Relaxed structures from a DFT study of an O vacancy near the interface of monoclinic HfO2(001) on amorphous SiO2

They can include metastable forms and reference structures, such as a clean host or a free molecule. Learned potentials proposed many of the starting structures, and made any amorphous part.

A periodic cell (Hf50O177Si39, charge +1, net moment 1 μB), relaxed in r2SCAN:
266
Lattice="11.4649 0 0 0.1224 11.5557 0 0 0 26.6217" pbc="T T T"
O 10.451 1.867 0.115
O 0.494 4.103 0.058
O 2.875 8.654 0.119
O 7.909 8.86 0.112
O 3.408 11.332 0.087
O 1.149 6.751 0.194
O 6.134 4.168 0.314
O 2.745 2.312 0.524
O 9.598 5.325 0.513
O 0.572 9.326 0.527
O 7.42 0.254 0.656
Hf 5.641 11.415 0.71
O 5.45 7.003 0.758
Hf 3.54 6.788 0.952
Hf 9.976 9.032 0.975
Hf 0.748 2.246 1.227
Hf 7.742 4.495 1.253
Hf 9.099 0.795 1.413
Hf 4.707 3.203 1.403
Hf 0.111 5.6 1.579
Hf 2.388 10.114 1.561
Hf 6.811 7.99 1.678
O 1.164 0.325 1.781
O 8.284 2.691 1.823
O 3.591 4.908 1.759
O 5.826 9.716 1.882
O 10.608 7.365 1.997
O 5.459 1.458 2.38
O 10.114 10.696 2.408
O 0.894 3.784 2.55
O 7.734 6.167 2.477
O 3.275 8.357 2.579
O 10.791 1.758 2.747
O 8.597 8.676 2.72
O 6.275 4.027 2.839
O 1.655 6.28 2.821
O 3.857 10.983 2.76
O 3.529 2.862 3.245
O 10.305 5.12 3.225
O 8.138 0.569 3.311
O 1.241 9.747 3.289
O 5.879 7.58 3.507
Hf 0.195 0.011 3.657
Hf 7.128 2.298 3.7
Hf 2.599 4.623 3.699
Hf 9.474 6.973 3.705
Hf 4.821 9.348 3.742
Hf 3.962 1.057 4.032
Hf 1.763 7.934 4.129
Hf 8.656 10.301 4.098
Hf 10.841 3.361 4.155
Hf 6.303 5.688 4.18
O 1.925 0.797 4.407
O 6.64 10.047 4.438
O 8.839 3.055 4.509
O 4.306 5.384 4.486
O 11.214 7.554 4.558
O 5.853 1.308 5.046
O 1.297 3.632 5.113
O 8.211 5.923 5.13
O 10.539 10.546 5.052
O 3.64 8.238 5.164
O 11.133 1.47 5.333
O 4.348 10.722 5.33
O 6.587 3.774 5.413
O 2.049 6.07 5.427
O 8.931 8.378 5.367
O 3.586 2.04 5.925
O 1.35 8.957 5.929
O 10.487 4.378 5.975
O 8.271 11.268 5.953
O 5.945 6.561 6.071
Hf 1.578 1.738 6.282
Hf 10.839 8.605 6.329
Hf 6.262 10.955 6.282
Hf 8.469 4.052 6.359
Hf 3.918 6.334 6.381
Hf 9.898 0.416 6.701
Hf 5.306 2.741 6.733
Hf 3.1 9.642 6.729
Hf 0.768 5.049 6.794
Hf 7.696 7.326 6.782
O 6.664 9.078 7.049
O 2.115 11.43 7.022
O 8.942 2.225 7.118
O 4.358 4.524 7.175
O 11.31 6.843 7.235
O 10.873 10.263 7.644
O 6.205 1.039 7.657
O 1.651 3.342 7.737
O 8.572 5.634 7.797
O 3.99 7.936 7.766
O 0.091 1.295 7.937
O 4.77 10.518 7.894
O 7.008 3.619 8.047
O 9.342 8.174 8.012
O 2.434 5.897 8.07
O 8.866 0.104 8.539
O 2.018 9.286 8.516
O 4.275 2.422 8.575
O 11.149 4.697 8.64
O 6.662 7.008 8.71
Hf 1.091 11.105 8.848
Hf 7.922 1.873 8.913
Hf 5.642 8.774 8.891
Hf 3.308 4.188 9.008
Hf 10.218 6.491 9.055
Hf 4.714 0.577 9.265
Hf 9.393 9.819 9.308
Hf 0.158 2.883 9.383
Hf 2.473 7.528 9.448
Hf 7.085 5.189 9.479
O 2.715 0.245 9.641
O 7.386 9.569 9.592
O 9.628 2.501 9.857
O 5.084 4.851 9.924
O 0.507 7.085 9.92
O 6.599 0.83 10.228
O 11.286 10.069 10.196
O 2.015 3.143 10.35
O 4.408 7.686 10.404
O 5.108 10.19 10.43
O 0.458 0.955 10.499
O 8.952 5.403 10.467
O 7.352 3.284 10.629
O 2.807 5.552 10.698
O 9.659 7.921 10.712
O 4.348 1.552 11.121
O 2.082 8.787 11.115
O 8.982 10.869 11.108
O 11.249 3.861 11.308
Hf 2.318 1.17 11.499
Hf 7.03 10.415 11.467
Hf 9.233 3.617 11.65
O 6.692 6.069 11.584
Hf 4.685 5.888 11.679
Hf 0.12 8.224 11.698
Hf 6.154 2.152 11.824
Hf 3.847 9.407 11.848
Hf 10.781 11.443 11.769
Hf 1.566 4.534 12.124
O 7.418 8.686 12.202
Hf 8.441 7.045 12.282
O 3.002 11.086 12.329
O 9.669 1.585 12.627
O 5.026 3.748 12.608
O 1.442 6.841 12.613
O 7.214 0.537 12.772
O 10.993 9.796 12.756
O 2.579 2.792 12.887
O 3.979 7.704 13.034
O 5.412 10.378 12.955
O 0.703 0.684 13.071
O 10.49 7.025 13.085
O 7.658 2.902 13.204
O 9.237 4.971 13.176
O 3.267 5.381 13.358
Si 8.328 1.473 13.53
Si 4.039 2.901 13.607
Si 2.689 6.883 13.636
O 4.887 1.419 13.713
O 0.399 4.734 13.717
Si 10.539 5.602 13.951
Si 5.234 11.374 14.199
O 1.613 9.886 14.267
O 8.283 7.429 14.354
Si 0.966 11.403 14.424
O 8.531 0.945 15.054
O 3.852 3.287 15.114
O 2.216 7.468 15.095
O 6.516 11.087 15.149
O 4.087 10.88 15.189
O 10.982 11.237 15.188
Si 1.546 8.878 15.538
O 1.769 0.571 15.554
O 10.333 5.592 15.571
Si 8.239 7.992 15.803
O 8.8 9.828 15.832
O 11.412 8.784 15.927
Si 7.862 11.368 15.897
Si 10.49 10.083 16.183
Si 2.978 11.175 16.307
O 6.767 8.029 16.412
Si 4.294 3.688 16.599
O 4.309 5.316 16.573
O 2.318 9.72 16.712
O 9.193 7.376 16.966
Si 10.28 6.139 17.085
O 7.51 0.281 17.414
O 3.459 0.428 17.555
O 3.106 3.11 17.551
O 0.231 6.758 17.558
O 4.536 7.739 17.678
O 10.412 10.56 17.696
Si 6.051 8.277 17.841
Si 4.099 6.193 17.911
O 6.202 9.837 18.091
O 9.949 5.017 18.254
Si 2.95 1.738 18.388
O 2.591 6.069 18.367
O 1.401 1.484 18.738
Si 7.059 11.029 18.742
Si 1.17 6.577 18.862
O 5.062 5.521 19.027
O 6.709 7.534 19.12
Si 10.051 10.707 19.279
O 8.44 10.639 19.502
O 1.377 7.973 19.609
O 5.847 0.14 19.694
O 3.91 1.905 19.667
Si 10.66 4.576 19.695
O 10.563 0.542 19.771
O 11.106 3.034 19.827
O 0.517 5.489 19.845
Si 0.327 1.584 19.949
Si 6.123 6.284 19.974
O 10.733 9.482 20.064
O 7.336 5.315 20.338
O 1.763 10.366 20.487
Si 4.802 0.96 20.625
Si 0.763 9.091 20.565
O 9.748 4.859 20.991
O 1.168 1.222 21.316
O 5.343 6.741 21.328
O 3.683 0.142 21.508
O 5.852 1.784 21.507
Si 8.286 5.016 21.613
Si 2.19 11.437 21.643
O 5.185 4.189 22.02
O 0.668 8.582 22.092
O 7.737 3.628 22.283
Si 6.232 3.027 22.438
Si 4.967 5.713 22.528
O 8.235 6.269 22.658
O 3.485 5.843 23.092
O 1.741 10.753 23.07
Si 0.799 9.444 23.454
O 5.944 5.919 23.798
O 6.03 2.454 23.94
Si 7.345 6.667 23.976
O 10.799 9.873 23.962
O 10.08 0.738 24.339
O 7.064 8.223 24.251
O 11.196 3.012 24.418
O 1.681 4.688 24.375
O 8.271 10.428 24.502
O 3.486 1.454 24.598
Si 3.189 5.194 24.56
O 1.374 8.49 24.619
O 10.679 5.528 24.751
Si 9.793 10.794 24.812
Si 4.767 2.442 24.925
O 4.126 3.915 24.927
Si 0.296 4.382 25.069
Si 11.048 1.643 25.215
O 8.107 6.062 25.275
Si 7.245 9.453 25.306
O 1.082 1.092 25.681
O 3.431 6.247 25.703
O 5.915 10.243 25.722
Si 9.646 6.242 25.764
Si 2.717 1.107 25.988
O 10.108 7.751 25.994
Si 1.377 8.241 26.209
O 5.173 1.84 26.395
O 9.957 10.788 26.432

A periodic cell (Hf50O177Si39, charge -2), relaxed in r2SCAN:
266
Lattice="11.4649 0 0 0.1224 11.5557 0 0 0 26.6217" pbc="T T T"
O 10.492 1.824 0.115
O 0.51 4.07 0.066
O 2.899 8.631 0.112
O 7.931 8.816 0.106
O 3.448 11.31 0.087
O 1.192 6.716 0.209
O 6.173 4.146 0.305
O 2.78 2.285 0.516
O 9.602 5.292 0.49
O 0.594 9.289 0.521
O 7.454 0.23 0.641
Hf 5.678 11.389 0.701
O 5.473 6.984 0.756
Hf 3.562 6.758 0.95
Hf 9.998 8.993 0.974
Hf 0.782 2.213 1.23
Hf 7.773 4.464 1.257
Hf 9.133 0.758 1.414
Hf 4.742 3.174 1.389
Hf 0.138 5.568 1.585
Hf 2.421 10.083 1.566
O 3.624 4.879 1.745
Hf 6.835 7.964 1.684
O 1.2 0.293 1.775
O 8.32 2.658 1.809
O 5.861 9.7 1.882
O 10.635 7.329 1.99
O 5.486 1.425 2.358
O 10.148 10.661 2.408
O 0.929 3.751 2.548
O 7.76 6.141 2.471
O 3.308 8.326 2.577
O 10.826 1.724 2.743
O 8.628 8.645 2.716
O 6.305 3.994 2.828
O 1.684 6.246 2.821
O 3.883 10.95 2.768
O 3.567 2.837 3.233
O 10.337 5.092 3.218
O 8.165 0.538 3.298
O 1.275 9.719 3.284
O 5.906 7.558 3.501
Hf 7.168 2.277 3.701
Hf 2.637 4.599 3.708
Hf 9.51 6.95 3.717
Hf 0.355 11.542 3.667
Hf 4.857 9.329 3.756
Hf 3.999 1.035 4.038
Hf 1.801 7.906 4.145
Hf 8.693 10.275 4.109
Hf 10.884 3.333 4.167
Hf 6.339 5.662 4.186
O 1.963 0.77 4.399
O 6.678 10.01 4.444
O 8.88 3.031 4.491
O 4.343 5.363 4.476
O 11.251 7.534 4.552
O 5.894 1.291 5.028
O 10.58 10.527 5.048
O 1.344 3.613 5.105
O 8.25 5.905 5.113
O 3.682 8.223 5.166
O 11.177 1.448 5.329
O 4.399 10.704 5.341
O 6.63 3.757 5.385
O 2.095 6.057 5.421
O 8.976 8.361 5.363
O 3.626 2.019 5.909
O 1.394 8.935 5.928
O 8.31 11.25 5.935
O 10.532 4.354 5.964
O 5.985 6.553 6.056
Hf 1.619 1.71 6.297
Hf 6.306 10.925 6.307
Hf 8.506 4.03 6.363
Hf 3.956 6.324 6.402
Hf 10.879 8.587 6.351
Hf 9.938 0.385 6.724
Hf 5.352 2.721 6.734
Hf 0.812 5.033 6.814
Hf 7.733 7.311 6.802
Hf 3.144 9.619 6.761
O 2.174 11.411 7.02
O 8.978 2.194 7.09
O 6.735 9.081 7.081
O 4.411 4.508 7.154
O 11.361 6.83 7.228
O 6.246 1.013 7.642
O 10.924 10.235 7.642
O 1.701 3.314 7.72
O 8.615 5.62 7.76
O 4.048 7.917 7.774
O 0.141 1.26 7.927
O 4.818 10.486 7.923
O 7.048 3.599 7.994
O 9.387 8.157 8.014
O 2.49 5.878 8.063
O 8.885 0.058 8.523
O 2.067 9.273 8.522
O 4.333 2.408 8.552
O 11.213 4.688 8.62
O 6.703 6.997 8.685
Hf 7.951 1.848 8.908
Hf 1.143 11.096 8.883
Hf 3.38 4.184 9.021
Hf 5.699 8.77 8.956
Hf 10.273 6.49 9.087
Hf 4.749 0.566 9.303
Hf 0.23 2.871 9.388
Hf 9.443 9.788 9.367
Hf 7.131 5.175 9.474
Hf 2.541 7.526 9.505
O 2.755 0.244 9.646
O 7.439 9.511 9.683
O 9.691 2.455 9.782
O 5.134 4.834 9.914
O 0.579 7.064 9.926
O 6.642 0.814 10.226
O 11.336 10.097 10.194
O 2.108 3.139 10.329
O 9.011 5.359 10.374
O 4.487 7.699 10.416
O 0.515 0.967 10.514
O 7.393 3.259 10.529
O 5.177 10.194 10.491
O 2.887 5.572 10.69
O 9.746 7.9 10.701
O 4.382 1.566 11.093
O 2.162 8.78 11.133
O 9.043 10.884 11.118
O 11.333 3.819 11.242
O 6.748 6.059 11.531
Hf 2.366 1.19 11.559
Hf 9.29 3.577 11.568
Hf 7.111 10.425 11.573
Hf 4.735 5.857 11.734
Hf 0.162 8.192 11.748
Hf 6.183 2.169 11.822
Hf 10.838 11.473 11.819
Hf 3.927 9.423 11.932
Hf 1.661 4.517 12.124
O 7.56 8.718 12.337
O 3.065 11.094 12.307
Hf 8.431 6.981 12.414
O 9.719 1.648 12.615
O 5.065 3.803 12.591
O 1.494 6.835 12.626
O 11.058 9.784 12.719
O 7.322 0.628 12.764
O 2.684 2.808 12.905
O 7.704 3.025 13.034
O 9.376 4.914 13.036
O 4.038 7.668 13.042
O 5.507 10.453 13.032
O 0.761 0.684 13.089
O 10.501 7.031 13.169
O 3.304 5.385 13.36
Si 8.373 1.644 13.558
O 0.462 4.705 13.619
O 5.023 1.504 13.668
Si 4.134 2.967 13.711
Si 2.721 6.892 13.694
Si 10.599 5.535 13.921
O 8.056 6.834 14.35
O 1.675 9.939 14.267
Si 5.448 11.488 14.302
Si 0.937 11.403 14.484
O 8.49 1.488 15.128
O 2.235 7.551 15.087
O 10.912 11.21 15.099
O 4.031 3.311 15.224
O 4.217 11.069 15.218
O 6.768 11.323 15.172
O 10.38 5.31 15.497
O 9.078 8.951 15.453
O 1.757 0.588 15.585
Si 1.545 8.964 15.585
Si 8.277 7.594 15.761
Si 8.022 0.133 16.038
O 11.482 8.921 16.006
Si 10.126 10.07 16.081
Si 2.812 4.13 16.174
Si 3.048 11.254 16.308
O 6.811 7.829 16.391
O 3.861 5.478 16.454
O 2.476 9.769 16.684
Si 10.295 5.787 17.037
O 9.039 6.796 16.982
O 7.342 0.648 17.493
O 0.236 6.471 17.456
O 3.473 0.531 17.565
O 3.139 3.242 17.601
O 4.555 7.824 17.6
Si 6.091 8.314 17.736
O 10.257 10.171 17.738
Si 4.031 6.287 17.8
O 6.325 9.889 17.849
O 10.047 4.646 18.207
Si 2.96 1.869 18.354
O 2.652 6.367 18.623
Si 6.982 11.142 18.627
O 1.41 1.543 18.728
O 5.112 5.571 18.803
Si 1.088 6.497 18.824
O 6.656 7.661 19.133
Si 9.916 10.663 19.216
O 10.544 0.511 19.506
O 0.817 7.898 19.537
O 8.315 10.756 19.484
O 5.679 0.011 19.642
O 3.848 1.939 19.716
Si 10.703 4.413 19.695
O 0.572 5.311 19.794
Si 6.081 6.324 19.833
Si 0.307 1.472 19.89
O 11.086 2.909 20.071
O 7.291 5.356 20.255
O 10.519 9.64 20.329
O 1.71 10.145 20.48
Si 4.718 0.898 20.569
Si 0.524 9.03 20.588
O 9.725 4.865 20.908
O 5.261 6.669 21.22
O 1.073 1.002 21.274
O 3.617 0.039 21.455
O 5.798 1.679 21.49
Si 8.253 5.006 21.493
Si 2.146 11.266 21.574
O 5.131 4.118 21.982
O 0.559 8.463 22.116
O 7.689 3.607 22.154
Si 6.204 2.963 22.347
Si 4.95 5.662 22.435
O 8.242 6.233 22.588
O 1.747 10.616 23.047
O 3.494 5.804 23.081
Si 0.786 9.34 23.443
O 5.95 5.896 23.698
O 6.054 2.436 23.889
Si 7.359 6.623 23.9
O 10.822 9.812 24.022
O 7.088 8.177 24.235
O 10.11 0.696 24.348
O 11.226 2.977 24.426
O 1.726 4.639 24.405
O 8.292 10.392 24.511
O 3.521 1.432 24.591
Si 3.235 5.166 24.552
O 1.381 8.396 24.616
O 10.722 5.498 24.749
Si 9.814 10.755 24.824
Si 4.813 2.417 24.896
O 4.171 3.89 24.937
Si 0.33 4.348 25.074
Si 11.086 1.603 25.213
O 8.134 6.018 25.201
Si 7.267 9.401 25.294
O 1.122 1.058 25.674
O 3.471 6.223 25.697
Si 9.655 6.203 25.736
O 5.942 10.197 25.72
Si 2.758 1.082 25.979
O 10.122 7.707 25.995
Si 1.403 8.202 26.208
O 5.22 1.815 26.37
O 9.97 10.759 26.446

A periodic cell (Hf50O177Si39, charge -2), relaxed in r2SCAN:
266
Lattice="11.4649 0 0 0.1224 11.5557 0 0 0 26.6217" pbc="T T T"
O 10.495 1.839 0.104
O 0.53 4.081 0.054
O 2.891 8.639 0.095
O 7.939 8.84 0.119
O 3.454 11.318 0.081
O 1.183 6.726 0.204
O 6.155 4.159 0.291
O 2.783 2.291 0.504
O 9.633 5.288 0.528
O 0.591 9.302 0.505
O 7.454 0.25 0.629
Hf 5.679 11.406 0.697
O 5.465 7.001 0.772
Hf 3.551 6.773 0.966
Hf 10.002 9.007 0.98
Hf 0.785 2.225 1.226
Hf 7.758 4.482 1.242
Hf 9.135 0.775 1.408
Hf 4.734 3.183 1.373
Hf 0.143 5.576 1.586
Hf 2.42 10.093 1.557
O 3.621 4.885 1.742
Hf 6.836 7.979 1.688
O 1.2 0.304 1.771
O 8.313 2.678 1.797
O 5.867 9.72 1.883
O 10.644 7.345 1.997
O 5.485 1.44 2.342
O 10.148 10.674 2.404
O 0.932 3.766 2.544
O 7.764 6.154 2.465
O 3.312 8.345 2.569
O 10.813 1.74 2.733
O 8.631 8.658 2.724
O 6.304 4.012 2.816
O 1.702 6.265 2.814
O 3.878 10.964 2.763
O 3.569 2.847 3.228
O 10.357 5.112 3.238
O 8.166 0.553 3.292
O 1.274 9.729 3.278
O 5.915 7.577 3.507
Hf 0.233 0.002 3.659
Hf 7.169 2.293 3.688
Hf 2.642 4.609 3.704
Hf 9.517 6.963 3.72
Hf 4.858 9.348 3.752
Hf 3.999 1.046 4.031
Hf 1.803 7.923 4.141
Hf 8.697 10.291 4.107
Hf 10.889 3.342 4.162
Hf 6.344 5.676 4.18
O 1.966 0.778 4.401
O 6.68 10.029 4.443
O 8.882 3.043 4.486
O 4.346 5.381 4.468
O 11.255 7.55 4.556
O 5.897 1.304 5.021
O 10.586 10.538 5.049
O 1.348 3.622 5.101
O 8.254 5.916 5.112
O 3.685 8.235 5.161
O 11.181 1.459 5.332
O 4.401 10.716 5.343
O 6.632 3.771 5.378
O 2.096 6.066 5.418
O 8.98 8.373 5.372
O 3.629 2.027 5.903
O 1.398 8.944 5.931
O 8.315 11.262 5.937
O 10.536 4.357 5.969
O 5.99 6.563 6.057
Hf 1.624 1.72 6.293
Hf 6.311 10.936 6.302
Hf 8.511 4.038 6.355
Hf 3.959 6.338 6.393
Hf 10.883 8.598 6.354
Hf 9.943 0.395 6.72
Hf 5.355 2.732 6.72
Hf 0.815 5.044 6.806
Hf 7.737 7.322 6.801
Hf 3.148 9.63 6.757
O 2.174 11.421 7.026
O 8.98 2.202 7.092
O 4.406 4.516 7.139
O 6.741 9.092 7.082
O 11.362 6.838 7.234
O 6.25 1.025 7.641
O 10.927 10.248 7.646
O 1.701 3.326 7.713
O 8.62 5.627 7.76
O 4.051 7.928 7.77
O 0.142 1.27 7.938
O 4.822 10.494 7.926
O 7.052 3.608 7.99
O 9.392 8.163 8.033
O 2.491 5.891 8.059
O 8.887 0.068 8.529
O 4.329 2.417 8.534
O 2.069 9.281 8.525
O 11.218 4.697 8.625
O 6.712 7.008 8.687
Hf 7.95 1.858 8.906
Hf 1.145 11.101 8.883
Hf 3.378 4.192 9.005
Hf 5.705 8.78 8.955
Hf 10.277 6.491 9.093
Hf 4.755 0.581 9.288
Hf 0.223 2.879 9.385
Hf 9.436 9.803 9.366
Hf 7.147 5.181 9.459
Hf 2.549 7.534 9.496
O 2.759 0.247 9.647
O 7.439 9.521 9.689
O 9.687 2.464 9.791
O 5.14 4.855 9.89
O 0.583 7.069 9.942
O 6.641 0.821 10.23
O 11.336 10.094 10.198
O 2.095 3.155 10.311
O 9.017 5.352 10.37
O 4.492 7.711 10.406
O 0.526 0.973 10.534
O 7.382 3.268 10.535
O 5.179 10.208 10.506
O 2.887 5.581 10.681
O 9.746 7.888 10.741
O 4.373 1.595 11.056
O 2.175 8.781 11.143
O 9.041 10.872 11.13
O 11.322 3.831 11.258
Hf 2.385 1.194 11.546
O 6.768 6.071 11.536
Hf 9.27 3.564 11.583
Hf 7.104 10.435 11.591
Hf 4.759 5.856 11.701
Hf 6.187 2.163 11.834
Hf 0.179 8.194 11.758
Hf 10.839 11.467 11.814
Hf 3.939 9.43 11.936
Hf 1.632 4.539 12.093
O 7.537 8.716 12.34
O 3.05 11.091 12.316
Hf 8.455 7.004 12.407
O 9.722 1.624 12.59
O 5.07 3.822 12.556
O 1.519 6.85 12.653
O 11.055 9.777 12.734
O 7.3 0.616 12.777
O 2.633 2.85 12.866
O 7.728 2.981 13.039
O 9.364 4.934 13.036
O 4.08 7.657 13.025
O 0.727 0.614 13.145
O 5.512 10.479 13.079
O 10.531 7.029 13.199
O 3.329 5.359 13.332
O 4.86 1.53 13.571
Si 8.401 1.584 13.584
Si 4.082 3.037 13.658
O 0.485 4.721 13.663
Si 2.783 6.861 13.667
Si 10.594 5.521 13.933
Si 5.195 0.019 14.292
O 1.661 9.813 14.293
O 8.137 6.953 14.383
Si 0.91 11.287 14.496
O 8.598 1.347 15.13
O 2.383 7.442 15.125
O 4.074 11.011 15.126
O 3.923 3.381 15.156
O 10.918 11.006 15.177
O 6.37 0.228 15.32
O 10.333 5.253 15.506
O 1.664 0.48 15.639
Si 1.691 8.836 15.603
O 9.068 9.114 15.58
Si 8.316 7.681 15.803
Si 7.079 1.604 16.088
O 0.161 8.654 16.083
Si 10.43 9.778 16.124
Si 3.014 11.203 16.313
O 6.866 7.866 16.461
O 4.082 5.365 16.636
O 2.51 9.693 16.719
Si 4.392 3.675 16.765
Si 10.301 5.76 17.037
O 9.163 6.904 16.981
O 0.312 6.317 17.407
O 2.887 3.162 17.47
O 3.439 0.485 17.559
O 7.293 0.848 17.598
O 4.567 7.86 17.574
O 10.232 10.252 17.649
Si 6.075 8.424 17.741
O 6.224 10.012 17.736
Si 4.087 6.333 17.891
O 9.999 4.678 18.244
Si 2.849 1.816 18.318
O 2.658 6.432 18.613
Si 6.912 11.228 18.56
O 1.315 1.44 18.696
Si 1.093 6.45 18.812
O 5.106 5.736 19.015
O 6.619 7.863 19.188
Si 9.841 10.665 19.158
O 8.244 10.711 19.364
O 10.435 0.508 19.507
O 0.711 7.849 19.489
O 5.633 0.015 19.651
O 3.741 1.934 19.672
Si 10.689 4.41 19.714
O 0.594 5.263 19.788
Si 0.228 1.436 19.875
O 11.051 2.892 20.049
Si 6.127 6.529 19.956
O 10.453 9.607 20.23
O 7.377 5.584 20.303
O 1.642 10.105 20.436
Si 4.643 0.915 20.53
Si 0.449 8.996 20.543
O 9.748 4.87 20.951
O 0.992 0.956 21.252
O 3.549 0.031 21.405
O 5.679 1.755 21.449
O 5.36 6.845 21.376
Si 8.273 5.053 21.526
Si 2.087 11.229 21.532
O 5.125 4.233 21.939
O 7.645 3.631 22.07
O 0.471 8.45 22.08
Si 6.146 3.027 22.292
Si 4.974 5.747 22.492
O 8.284 6.197 22.705
O 1.714 10.572 23.004
O 3.506 5.883 23.104
Si 0.742 9.312 23.417
O 6.016 2.495 23.837
O 5.961 5.87 23.781
Si 7.365 6.604 23.985
O 10.793 9.806 24.01
O 10.118 0.701 24.34
O 7.102 8.168 24.271
O 11.258 2.976 24.415
O 1.697 4.713 24.372
O 8.281 10.408 24.512
O 3.512 1.435 24.574
Si 3.215 5.201 24.552
O 1.351 8.38 24.594
O 10.68 5.48 24.758
Si 9.806 10.766 24.822
Si 4.793 2.438 24.869
O 4.123 3.899 24.914
Si 0.326 4.359 25.067
Si 11.097 1.605 25.208
O 8.108 6.013 25.313
Si 7.269 9.413 25.307
O 1.125 1.046 25.669
O 3.467 6.23 25.716
O 5.938 10.2 25.723
Si 9.658 6.2 25.776
Si 2.761 1.086 25.969
O 10.12 7.707 26.005
Si 1.394 8.209 26.193
O 5.218 1.832 26.338
O 9.97 10.77 26.441
